Relaxed crystal structures

InSb2P3S12 (I-4), relaxed in r2SCAN+rVV10:
{"group": "I-4", "cell": {"a": 6.222, "c": 23.455}, "sites": [["In", "2a", 0, 0, 0], ["Sb", "4e", 0, 0, 0.3059], ["P", "4f", 0, 0.5, 0.0874], ["P", "2d", 0, 0.5, 0.75], ["S", "8g", 0.2059, 0.3023, 0.0436], ["S", "8g", 0.2046, 0.6984, 0.1317], ["S", "8g", 0.2616, 0.1394, 0.2022]]}

PbP2S6 (Fdd2), relaxed in r2SCAN+rVV10:
{"group": "Fdd2", "cell": {"a": 25.873, "b": 8.658, "c": 7.94}, "sites": [["Pb", "8a", 0, 0, 0], ["P", "16b", 0.0903, 0.7012, 0.0935], ["S", "16b", 0.0956, 0.8487, -0.094], ["S", "16b", 0.0949, 0.4655, 0.0113], ["S", "16b", 0.0228, 0.7085, 0.2184]]}

SnP2S6 (Cc), relaxed in r2SCAN+rVV10:
{"group": "Cc", "cell": {"a": 8.576, "b": 25.759, "c": 5.845, "beta": 137.39}, "sites": [["Sn", "4a", 0.031, 0.865, 0.988], ["P", "4a", 0.4346, 0.9636, 0.2671], ["P", "4a", 0.7894, 0.7847, 0.1827], ["S", "4a", 0.0935, 0.9653, 0.91], ["S", "4a", 0.7373, 0.7779, 0.7967], ["S", "4a", 0.5756, 0.9692, 0.0807], ["S", "4a", 0.4732, 0.7796, 0.0281], ["S", "4a", 0.5661, 0.8963, 0.5236], ["S", "4a", 0.9268, 0.8534, 0.423]]}

HfP2S6 (R3), relaxed in r2SCAN+rVV10:
{"group": "R3", "cell": {"a": 6.117, "c": 19.374}, "sites": [["Hf", "3a", 0, 0, 0], ["P", "3a", 0, 0, 0.2765], ["P", "3a", 0, 0, 0.3893], ["S", "9b", 0.0288, 0.3343, 0.0844], ["S", "9b", 0.0307, 0.6982, 0.9149]]}

SiAsPS6 (Cc), relaxed in r2SCAN+rVV10:
{"group": "Cc", "cell": {"a": 7.895, "b": 8.318, "c": 13.578, "beta": 104.9}, "sites": [["As", "4a", 0.9011, 0.8487, 0.9802], ["Si", "4a", 0.0129, 0.564, 0.8141], ["P", "4a", 0.1813, 0.1698, 0.1726], ["S", "4a", 0.8273, 0.7461, 0.8177], ["S", "4a", 0.2132, 0.5671, 0.9529], ["S", "4a", 0.9053, 0.3237, 0.7974], ["S", "4a", 0.022, -0.0027, 0.1839], ["S", "4a", 0.2293, 0.1489, 0.029], ["S", "4a", 0.0899, 0.4083, 0.1735]]}

SiP2S6 (R3), relaxed in r2SCAN+rVV10:
{"group": "R3", "cell": {"a": 5.809, "c": 18.971}, "sites": [["Si", "3a", 0, 0, 0], ["P", "3a", 0, 0, 0.276], ["P", "3a", 0, 0, 0.3897], ["S", "9b", 0.0093, 0.3102, 0.0811], ["S", "9b", 0.0088, 0.6999, 0.9186]]}

SnP2Se3S3 (R3), relaxed in r2SCAN+rVV10:
{"group": "R3", "cell": {"a": 6.201, "c": 19.85}, "sites": [["Sn", "3a", 0, 0, 0], ["P", "3a", 0, 0, 0.2784], ["P", "3a", 0, 0, 0.3908], ["Se", "9b", -0.0078, 0.3314, 0.0875], ["S", "9b", 0.0284, 0.6873, 0.917]]}
